Relaxed surfaces of Pb2Mn3O8 (C2/m)

Miller indices refer to the conventional cell with roughly a = 12.3 Å, b = 5.8 Å, c = 5.0 Å, beta = 109.6°. A slab's termination, or an adsorbate's site, needn't be the most stable one. Unless it was free, the lattice is the bulk crystal's, which may come from another functional.

A (100) slab (6 Mn, 16 O and 4 Pb atoms, net moment 18 μB), relaxed in r2SCAN+rVV10+U:
26
Lattice="4.9858 0 0 0 5.7973 0 0 0 24.9266" pbc="T T F"
Pb 2.866 0 7.291
O 4.79 0 8.463
O 2.011 1.564 8.552
O 4.553 2.899 8.562
O 2.011 4.233 8.552
Mn 0.41 1.434 9.538
Mn 2.919 2.899 9.539
Mn 0.41 4.363 9.538
O 1.268 2.899 10.517
O 0.982 0 10.627
O 3.816 1.589 10.551
O 3.816 4.208 10.551
Pb 2.912 0 11.87
Pb 4.984 2.899 13.057
O 1.928 2.899 14.3
O 1.642 0 14.41
O 4.08 1.31 14.375
O 4.08 4.488 14.375
Mn 4.976 0 15.387
Mn 2.5 1.464 15.389
Mn 2.5 4.333 15.389
O 3.343 0 16.365
O 0.899 1.334 16.375
O 0.899 4.463 16.375
O 3.105 2.899 16.464
Pb 0.045 2.899 17.636
